Relaxed structures: AlP

One point defect at a time was put into AlP: P vacancy; P interstitial; H interstitial. The perfect cell has 48 atoms. Its lattice was held, and the atoms relaxed.

A neutral P vacancy in AlP (P63/mmc), 48-atom cell, relaxed in r2SCAN:
{"group": "R32", "cell": {"a": 12.463, "c": 17.125}, "sites": [["Al", "18f", 0.0001, 0.8348, 0.2503], ["Al", "18f", 0.0001, 0.3322, 0.5829], ["Al", "18f", 0.0001, 0.8296, 0.9151], ["Al", "18f", 0.0003, 0.8339, 0.4168], ["P", "6c", 0, 0, 0.3335], ["P", "9d", 0, 0.4993, 0], ["P", "9e", 0, 0.1664, 0.5], ["P", "9e", 0, 0.6672, 0.5], ["P", "18f", 0.0003, 0.1639, 0.1632], ["P", "18f", 0.001, 0.4994, 0.6658]]}

A neutral P vacancy in AlP (P63/mmc), 48-atom cell, relaxed in PBEsol:
{"group": "R32", "cell": {"a": 12.377, "c": 17.239}, "sites": [["Al", "18f", 0.0001, 0.828, 0.9145], ["Al", "18f", 0.0001, 0.8346, 0.2503], ["Al", "18f", 0.0003, 0.8341, 0.4168], ["Al", "18f", 0.0004, 0.3322, 0.4172], ["P", "6c", 0, 0, 0.3333], ["P", "9d", 0, 0.4995, 0], ["P", "9e", 0, 0.1663, 0.5], ["P", "9e", 0, 0.6681, 0.5], ["P", "18f", 0.0002, 0.1641, 0.1632], ["P", "18f", 0.0014, 0.4994, 0.6659]]}

A neutral P interstitial in AlP (P63/mmc), 48-atom cell, relaxed in r2SCAN:
49
Lattice="3.5978 6.2315 -5.7082 3.5978 -6.2315 -5.7082 -7.1955 0 -5.7082" pbc="T T T"
P 0.863 0.499 -14.634
Al -0.999 -0.604 -13.932
P -1.917 1.118 -12.788
P 1.864 1.114 -12.796
P 0.064 -2.205 -12.743
Al 3.609 -0.013 -11.466
Al -1.718 -3.125 -11.413
Al 0.06 0.065 -11.385
Al -1.809 3.133 -11.43
P 5.34 -1.124 -10.231
P -3.499 -4.056 -10.051
P 3.606 2.073 -10.053
P -1.64 5.251 -10.057
P -1.758 -0.972 -10.036
P 1.812 -1.03 -10.025
P -3.581 2.1 -9.985
P 0.023 2.135 -10.016
P 0.055 -4.142 -9.927
Al -5.361 -3.102 -8.597
Al 1.869 -3.085 -8.584
Al -1.702 -2.93 -8.572
Al -3.557 0.013 -8.574
Al 0 0.048 -8.585
Al 3.458 0.046 -8.609
Al -1.759 3.129 -8.563
Al 1.824 3.123 -8.594
P 0.041 -2.017 -7.157
P 3.678 -2.048 -7.173
P 1.785 1.035 -7.169
P -1.761 1.07 -7.151
P 3.636 4.124 -7.191
P 0.031 4.161 -7.187
P 1.87 -5.151 -7.149
P -3.571 -2.047 -7.14
P -5.365 1.007 -7.123
Al 1.742 -3.079 -5.78
Al 1.819 3.029 -5.769
Al -1.783 -3.001 -5.712
Al 0.035 0.001 -5.74
Al 3.572 0.023 -5.698
Al -3.495 0.066 -5.74
Al -1.684 3.086 -5.671
P -1.716 -1.015 -4.303
P 1.855 -1.05 -4.307
P 0.051 2.037 -4.305
Al -3.381 0.014 -2.867
Al 0.071 -0.023 -2.905
Al 1.791 2.944 -2.88
Al -0.029 -0.059 -0.131

A neutral P interstitial in AlP (P63/mmc), 48-atom cell, relaxed in PBEsol:
49
Lattice="3.573 6.1886 -5.7465 3.573 -6.1886 -5.7465 -7.146 0 -5.7465" pbc="T T T"
P 0.685 0.4 -14.659
Al -1.222 -0.727 -13.91
P 1.841 1.098 -12.94
P -1.903 1.166 -12.862
P 0.105 -2.204 -12.814
Al 3.589 -0.007 -11.556
Al -1.686 -3.127 -11.477
Al 0.052 0.064 -11.492
Al -1.785 3.163 -11.49
P 5.334 -1.096 -10.324
P 3.586 2.079 -10.152
P -3.478 -4.047 -10.086
P -1.748 -0.98 -10.116
P 1.805 -1.014 -10.107
P -3.531 2.089 -10.055
P 0.034 2.12 -10.099
P -1.651 5.235 -10.085
P 0.075 -4.108 -9.996
Al -5.307 -3.066 -8.651
Al -0.005 0.037 -8.659
Al 3.401 0.111 -8.696
Al 1.814 3.1 -8.66
Al 1.886 -3.047 -8.649
Al -1.687 -2.942 -8.631
Al -3.515 0.01 -8.636
Al -1.729 3.119 -8.625
P 1.869 -5.097 -7.207
P -3.539 -2.015 -7.18
P 0.062 -2.011 -7.218
P 3.709 -2.009 -7.237
P -5.325 0.983 -7.155
P 1.761 1.031 -7.214
P -1.739 1.068 -7.206
P 0.046 4.137 -7.242
P 3.617 4.095 -7.248
Al 1.766 -3.056 -5.809
Al -1.766 -2.982 -5.76
Al 0.024 -0.014 -5.782
Al -3.464 0.08 -5.77
Al 1.821 3.018 -5.814
Al 3.551 0.044 -5.739
Al -1.641 3.064 -5.709
P -1.717 -1.007 -4.328
P 1.851 -1.037 -4.342
P 0.067 2.016 -4.337
Al -3.386 0.035 -2.882
Al 0.058 -0.027 -2.92
Al 1.81 2.864 -2.91
Al -0.016 -0.048 -0.124

A neutral H interstitial in AlP (P63/mmc), 48-atom cell, relaxed in r2SCAN:
49
Lattice="3.5978 6.2315 -5.7082 3.5978 -6.2315 -5.7082 -7.1955 0 -5.7082" pbc="T T T"
Al -0.189 -0.048 -14.324
H 1.785 0.234 -14.018
P -0.003 -2.07 -12.859
P -1.817 1.05 -12.854
P 1.801 1.053 -12.76
Al -1.799 -3.113 -11.416
Al 1.806 -3.107 -11.419
Al -0.018 -0.011 -11.416
Al 3.603 -0.003 -11.423
Al -1.795 3.123 -11.43
P 0.002 -4.156 -9.958
P 5.364 -1.055 -10.041
P -1.796 -1.028 -9.993
P 1.801 -1.045 -9.992
P -3.592 2.088 -10.001
P 0.023 2.09 -10.03
P 3.582 2.085 -10.025
P -1.797 5.206 -10.001
P -3.588 -4.163 -9.948
Al -1.791 -3.076 -8.553
Al 1.815 -3.099 -8.566
Al -3.589 0.018 -8.575
Al 0.006 0.013 -8.574
Al 3.581 0.002 -8.573
Al -1.791 3.127 -8.58
Al 1.813 3.114 -8.563
P 1.807 1.045 -7.156
P 0.009 4.169 -7.171
P 1.829 -5.175 -7.131
P -3.598 -2.052 -7.14
P 0.013 -2.056 -7.139
P 3.605 -2.076 -7.13
P -5.382 1.058 -7.136
P -1.791 1.064 -7.146
P 3.608 4.164 -7.15
Al 1.805 -3.102 -5.706
Al -1.794 -2.977 -5.681
Al -7.177 0.011 -5.73
Al -3.592 0.026 -5.73
Al 0.031 0.031 -5.729
Al 3.6 0.007 -5.715
Al 1.811 3.104 -5.726
P -1.748 -1.004 -4.298
P 1.814 -1.022 -4.291
P 0.013 2.09 -4.297
Al 1.794 -3.099 -2.868
Al -3.421 -0.025 -2.893
Al 0.044 0.02 -2.863
Al 1.795 3.116 -2.863

A neutral H interstitial in AlP (P63/mmc), 48-atom cell, relaxed in PBEsol:
49
Lattice="3.573 6.1886 -5.7465 3.573 -6.1886 -5.7465 -7.146 0 -5.7465" pbc="T T T"
Al -0.195 -0.035 -14.41
H 1.776 0.172 -14.142
P -0.004 -2.052 -12.945
P -1.812 1.049 -12.931
P 1.786 1.048 -12.87
Al -1.784 -3.09 -11.493
Al 1.792 -3.084 -11.495
Al -0.018 -0.007 -11.494
Al 3.574 0.002 -11.505
Al -1.784 3.104 -11.504
P -1.785 -1.023 -10.058
P 1.787 -1.031 -10.065
P 5.324 -1.05 -10.112
P -3.567 2.075 -10.066
P 0.02 2.077 -10.096
P 3.56 2.071 -10.091
P -1.782 5.177 -10.057
P -3.567 -4.131 -10.019
P 0.007 -4.123 -10.029
Al -1.779 -3.068 -8.612
Al 1.804 -3.073 -8.622
Al -3.563 0.019 -8.628
Al 0.004 0.013 -8.633
Al 3.56 0.003 -8.634
Al -1.78 3.106 -8.636
Al 1.8 3.095 -8.624
P 1.821 -5.132 -7.169
P 3.583 -2.056 -7.179
P -3.574 -2.04 -7.185
P 0.012 -2.044 -7.188
P -5.345 1.048 -7.18
P 1.795 1.036 -7.206
P -1.776 1.055 -7.193
P 0.008 4.139 -7.218
P 3.583 4.138 -7.194
Al -7.127 0.01 -5.76
Al -3.562 0.023 -5.761
Al 0.031 0.029 -5.767
Al 3.572 0.007 -5.751
Al 1.797 3.079 -5.769
Al 1.795 -3.073 -5.742
Al -1.781 -2.973 -5.722
P -1.731 -1.001 -4.329
P 1.799 -1.011 -4.316
P 0.011 2.075 -4.326
Al 1.78 -3.074 -2.886
Al -3.389 -0.012 -2.904
Al 0.041 0.023 -2.877
Al 1.784 3.095 -2.883
